Relaxed structures: amorphous Hf57Mg43 oxide

A learned potential made each cell by melting and quenching, and DFT then relaxed it at 0 K.

A cell of the glass, with its volume free (Hf22Mg17O61), relaxed in r2SCAN+rVV10:
100
Lattice="10.6486 0 0 0 10.6486 0 0 0 10.6486" pbc="T T T"
O 1.363 0.531 0.017
O 2.902 3.623 0.096
O 7.339 7.656 0.301
O 6.223 0.997 0.448
Hf 4.579 2.578 0.405
Hf 6.282 5.824 0.407
O 10.431 5.507 0.453
O 2.37 6.127 0.528
O 1.972 8.634 0.456
Hf 6.514 9.507 0.588
O 8.587 10.357 0.816
O 4.611 9.206 0.959
O 0.316 2.803 1.067
Mg 9.144 6.893 1.25
O 3.561 1 1.27
Hf 1.491 4.497 1.31
Mg 3.456 7.591 1.276
Mg 9.307 3.886 1.404
O 7.859 5.313 1.621
Hf 1.551 1.261 1.906
O 4.971 6.301 1.897
O 8.181 2.341 1.996
O 5.635 3.213 2.11
O 6.951 9.274 2.543
Mg 6.569 1.35 2.551
O 2.383 3.024 2.613
Mg 3.991 10.127 2.648
O 9.97 7.845 2.782
Hf 9.011 9.625 2.776
O 10.39 0.554 2.862
Hf 7.146 4.106 3.176
O 1.084 5.241 3.185
O 3.453 8.145 3.271
O 2.245 10.62 3.371
O 9.152 3.967 3.616
O 5.289 0.405 3.756
O 8.036 0.453 3.858
Hf 4.736 6.705 3.861
Hf 9.372 1.985 4.038
O 6.628 5.81 4.097
Mg 10.576 6.51 4.178
Hf 2.092 3.918 4.389
Mg 1.968 8.818 4.368
O 6.93 2.708 4.674
O 8.299 8.665 4.728
Hf 6.639 9.787 4.691
O 0.644 2.41 4.782
O 3.523 5.403 4.752
Mg 2.038 0.965 5.022
O 5.718 8.049 4.987
Mg 5.119 1.682 5.209
O 3.357 2.511 5.218
Hf 7.543 6.871 5.626
O 1.404 7.241 5.577
O 9.428 6.52 5.731
O 1.512 9.937 5.906
O 9.09 1.676 6.103
O 6.579 0.137 6.43
O 1.776 4.186 6.435
O 6.849 4.89 6.532
O 3.874 0.596 6.718
Hf 7.465 2.908 6.685
Hf 2.664 6.059 6.712
Mg 0.163 2.971 6.894
Mg 10.528 7.888 6.921
O 5.442 2.54 6.995
O 4.441 6.883 7.031
Hf 3.365 2.726 7.322
O 9.085 3.896 7.331
Mg 8.666 0.291 7.536
O 6.861 7.359 7.501
O 1.595 1.601 7.723
O 9.078 9.074 7.681
Hf 2.201 10.312 7.678
O 3.905 4.574 7.9
Hf 5.484 0.567 8.137
Hf 5.766 5.524 8.055
Mg 5.074 8.224 8.378
O 7.302 1.617 8.504
O 2.082 6.452 8.548
O 9.987 6.683 8.495
O 1.013 8.998 8.61
O 3.894 9.749 8.752
O 0.599 3.794 8.862
Hf 9.564 4.756 9.037
Hf 8.287 7.814 8.985
O 4.185 1.823 9.135
O 6.548 9.546 9.126
O 9.702 0.923 9.259
O 7.573 5.744 9.289
Mg 0.683 2.09 9.693
Mg 3.359 5.291 9.692
O 4.967 6.725 9.67
O 5.511 4.236 10.045
Hf 0.991 7.31 10.017
Mg 10.5 9.983 10.115
O 8.657 3.436 10.265
Hf 8.175 1.561 10.454
O 9.807 8.183 10.499
Mg 3.131 10.133 10.593

A cell of the glass, with its volume free (Hf22Mg17O61), relaxed in r2SCAN+rVV10:
100
Lattice="10.5392 0 0 0 10.5392 0 0 0 10.5392" pbc="T T T"
O 9.06 0.895 0.08
Hf 3.027 2.497 0.094
Hf 9.219 5.018 0.275
Hf 1.823 7.517 0.295
Mg 7.175 7.689 0.469
O 0.349 5.951 0.768
Hf 5.187 10.457 0.799
O 7.367 3.977 0.87
O 5.712 6.355 0.928
O 9.968 3.186 0.984
Mg 10.088 9.714 1.154
Hf 7.798 2.005 1.317
O 3.004 6.344 1.379
O 3.514 9.213 1.442
O 8.305 6.311 1.63
O 3.894 1.381 1.734
O 6.021 8.831 1.665
O 2.151 3.429 1.762
O 6.515 0.751 2.176
Mg 1.58 5.284 2.226
Hf 4.494 7.475 2.174
O 0.956 8.29 2.153
O 0.528 0.391 2.389
Mg 2.46 0.002 2.57
Hf 0.468 2.346 2.601
O 4.962 4.297 2.574
Hf 6.707 5.366 2.61
O 8.844 9.19 2.641
Mg 9.521 7.339 2.74
O 8.964 1.754 2.922
Mg 6.989 9.578 3.197
Hf 3.897 2.815 3.273
O 0.503 6.231 3.586
O 5.98 6.994 3.564
O 2.132 1.819 3.762
Mg 9.639 0.026 3.896
O 7.463 4.137 3.866
O 0.052 3.77 4.048
O 3.337 7.097 3.959
Hf 1.456 8.046 4.129
O 2.573 9.7 4.348
O 5.209 2.005 4.49
Mg 8.824 2.914 4.454
O 8.817 6.917 4.616
O 2.919 4.05 4.725
O 5.312 9.671 4.818
O 7.858 10.1 5.033
O 10.512 9.159 5.167
O 10.316 1.476 5.267
Mg 6.132 3.695 5.34
Hf 10.262 5.588 5.389
Mg 5.54 7.712 5.369
Hf 1.424 2.63 5.535
Hf 3.361 5.79 5.58
Hf 6.25 0.72 5.706
O 7.576 2.309 5.737
O 5.335 5.478 5.94
O 1.438 6.779 5.856
Hf 8.706 8.436 5.888
Hf 3.359 9.973 6.16
O 8.533 4.613 6.342
O 2.272 1.19 6.545
O 0.623 4.155 6.612
O 3.983 7.982 6.646
Mg 0.322 0.094 6.734
O 6.957 7.713 6.772
O 5.054 2.911 6.952
O 9.498 6.878 7.116
O 4.911 0.236 7.192
Hf 8.485 2.874 7.469
O 2.996 5.472 7.53
O 1.82 9.431 7.462
Hf 7.499 5.915 7.618
Mg 2.335 7.491 7.721
O 7.22 1.082 7.783
O 9.149 9.438 7.779
Mg 4.704 4.626 7.854
O 9.952 1.48 8.024
Mg 1.258 4.874 8.306
O 7.032 3.885 8.422
Hf 5.374 1.808 8.524
Mg 5.021 7.976 8.527
O 5.754 6.12 8.69
Hf 9.873 7.889 8.937
O 9.626 3.943 9.045
O 0.994 6.72 8.982
Hf 7.875 10.349 9.279
O 1.703 3.398 9.439
O 8.416 6.39 9.43
Mg 2.332 10.042 9.364
O 3.238 8.157 9.462
O 6.163 9.296 9.609
O 3.965 0.788 9.687
Hf 0.063 2.216 9.744
O 4.566 3.453 9.662
O 0.651 9.065 10.087
Mg 5.904 4.816 10.239
O 6.55 1.28 10.256
O 8.684 8.79 10.351
O 1.543 1.075 10.47

A cell of the glass, with its volume free (Hf22Mg17O61), relaxed in r2SCAN+rVV10:
100
Lattice="10.6857 0 0 0 10.6857 0 0 0 10.6857" pbc="T T T"
Hf 7.639 6.034 0.038
O 3.105 2.543 0.142
O 8.371 10.275 0.133
O 9.266 7.391 0.205
Mg 5.148 3.545 0.426
O 1.083 7.868 0.45
O 10.625 1.221 0.766
O 2.811 0.057 0.937
Hf 0.229 6.159 0.861
O 3.754 7.81 0.907
Mg 6.7 0.293 1.329
Mg 9.347 2.995 1.406
O 2.172 5.374 1.378
O 8.905 5.006 1.5
Mg 8.626 8.792 1.491
Hf 1.775 1.697 1.637
O 6.204 6.445 1.605
Mg 2.219 8.961 1.617
Hf 4.154 5.973 1.709
O 0.524 3.422 1.966
O 4.919 4.031 2.267
O 10.173 9.316 2.468
Mg 10.085 0.479 2.639
O 7.006 9.42 2.581
O 5.446 0.929 2.766
O 8.606 1.713 2.835
O 0.241 6.068 3.001
O 8.661 7.354 2.96
O 1.218 0.664 3.232
O 2.768 2.712 3.199
Hf 1.691 4.504 3.219
Hf 6.686 7.435 3.339
O 4.805 8.293 3.397
O 3.269 5.869 3.641
O 1.865 8.402 3.566
Hf 4.762 2.632 3.688
Hf 8.982 5.375 3.67
Hf 10.538 8.04 3.893
O 7.078 5.604 4.233
Hf 5.683 10.133 4.206
O 6.596 3.078 4.438
O 9.553 3.699 4.606
Hf 3.328 7.631 4.69
Hf 8.265 2.011 4.848
Mg 2.216 0.89 4.852
O 4.24 0.749 5.13
O 6.901 8.44 5.144
O 7.248 0.294 5.193
O 1.442 4.423 5.177
O 9.573 6.525 5.268
O 4.304 3.682 5.429
O 10.226 9.122 5.508
O 9.935 1.369 5.813
O 4.83 6.288 5.766
O 4.482 8.95 5.793
Hf 6.223 4.448 5.924
Mg 3.095 5.203 5.954
Mg 8.396 9.559 5.955
Hf 0.166 3.236 6.216
O 2.126 7.025 6.219
O 1.837 2.095 6.38
O 2.002 10.138 6.495
O 7.756 3.183 6.806
Hf 5.926 7.674 6.836
Mg 0.932 8.541 6.771
O 7.115 6.033 6.949
Mg 0.573 0.667 7.223
Mg 3.549 2.906 7.157
Hf 3.866 10.349 7.16
O 10.431 4.859 7.305
Hf 9.105 6.495 7.303
O 8.096 8.449 7.631
O 5.451 3.714 7.756
O 5.69 9.518 7.916
O 2.862 4.64 7.969
Mg 1.326 5.894 7.989
O 0.085 7.432 8.104
O 4.038 1.363 8.197
O 10.6 2.273 8.317
O 4.603 7.111 8.347
O 7.811 0.845 8.569
Mg 4.701 5.224 8.713
O 10.547 10.198 8.712
Hf 7.02 2.823 8.799
Mg 9.955 4.049 9.058
O 8.679 5.566 9.051
Hf 7.302 9.624 9.15
O 3.362 9.709 9.087
Hf 9.646 1.025 9.682
Mg 10.595 8.501 9.72
O 0.689 5.097 9.896
Hf 4.635 8.328 9.928
O 6.56 4.464 10.027
O 6.687 7.766 9.972
Hf 4.057 0.791 10.149
O 8.72 2.856 10.128
Mg 2.432 4.326 10.239
O 5.822 1.903 10.34
O 4.161 5.183 10.546
O 5.598 10.075 10.525

A cell of the glass, with its volume free (Hf22Mg17O61), relaxed in r2SCAN+rVV10:
100
Lattice="10.5204 0 0 0 10.5204 0 0 0 10.5204" pbc="T T T"
Hf 1.193 3.935 0.244
Hf 6.25 7.465 0.185
Mg 7.248 4.333 0.314
O 2.17 5.875 0.292
O 10.139 7.023 0.262
Mg 9.086 1.736 0.426
Mg 9.358 8.973 0.499
Hf 1.407 0.236 0.7
O 3.349 9.884 0.73
Hf 6.544 0.096 0.946
O 4.939 6.055 0.918
Mg 4.383 2.504 1.123
O 1.009 8.757 1.524
O 6.002 3.66 1.617
O 5.689 8.86 1.631
O 7.556 6.838 1.655
O 8.607 4.19 1.775
Mg 9.357 5.976 1.768
O 10.237 0.76 1.859
O 7.788 1.479 1.96
O 0.82 3.586 2.144
O 8.146 9.385 2.082
O 5.243 1.05 2.297
O 2.317 0.842 2.569
O 3.541 3.531 2.712
Hf 4.836 5.085 2.665
Hf 3.921 10.133 2.768
Mg 0.764 1.9 3.144
Hf 7.477 3.191 3.052
O 0.277 6.183 3.174
Hf 8.824 0.317 3.388
Mg 1.824 4.702 3.366
Hf 7.142 8.006 3.358
Hf 1.024 8.064 3.429
O 2.885 8.581 3.603
O 5.786 6.553 3.737
O 3.322 5.786 3.983
O 10.401 9.569 3.97
Mg 4.53 2.513 4.125
O 5.928 3.974 4.099
O 5.476 9.044 4.163
O 7.196 1.454 4.541
O 8.301 6.765 4.518
Mg 4.2 7.494 4.468
O 9.842 1.669 4.55
O 4.255 0.687 4.777
O 8.531 4.03 4.801
O 7.986 9.546 4.834
Mg 6.8 5.415 5.131
Hf 9.927 5.688 5.175
O 1.244 4.703 5.418
O 0.468 7.547 5.5
Hf 5.939 10.339 5.65
O 3.788 3.218 5.788
Hf 3.331 5.086 6.046
Hf 9.871 9.248 5.965
Hf 8.442 2.221 6.092
O 3.307 7.303 6.243
Mg 3.232 1.262 6.382
O 5.375 5.889 6.466
O 1.093 9.988 6.806
O 6.494 8.697 6.901
O 9.55 5.412 7.093
Mg 1.842 8.191 7.146
O 4.291 9.816 7.062
O 9.212 0.207 7.25
O 6.908 0.864 7.222
O 7.239 3.526 7.201
O 1.799 2.234 7.383
Mg 0.812 4.087 7.409
O 9.026 8.158 7.438
O 9.854 2.623 7.467
Hf 4.769 7.814 7.526
O 2.727 4.86 7.94
O 4.414 1.536 7.976
Mg 6.284 5.187 8.056
Hf 0.51 0.957 8.215
Hf 7.759 9.548 8.335
Mg 3.305 3.025 8.459
Mg 8.828 3.893 8.536
O 0.848 7.211 8.481
Hf 6.223 2.278 8.614
Hf 9.451 6.646 8.845
O 3.163 8.379 8.894
O 5.317 6.646 9.04
O 5.206 3.924 9.064
Hf 4.045 10.362 9.167
O 2.265 0.645 9.349
O 10.48 4.65 9.344
O 7.786 5.46 9.323
O 5.863 9.291 9.538
O 8.046 8.04 9.726
O 7.818 2.755 9.807
Mg 3.892 5.303 9.847
O 0.279 9.713 9.813
O 8.13 0.114 10.108
O 0.38 2.019 10.17
Hf 1.576 7.689 10.245
O 5.355 1.239 10.259
O 3.017 3.295 10.395
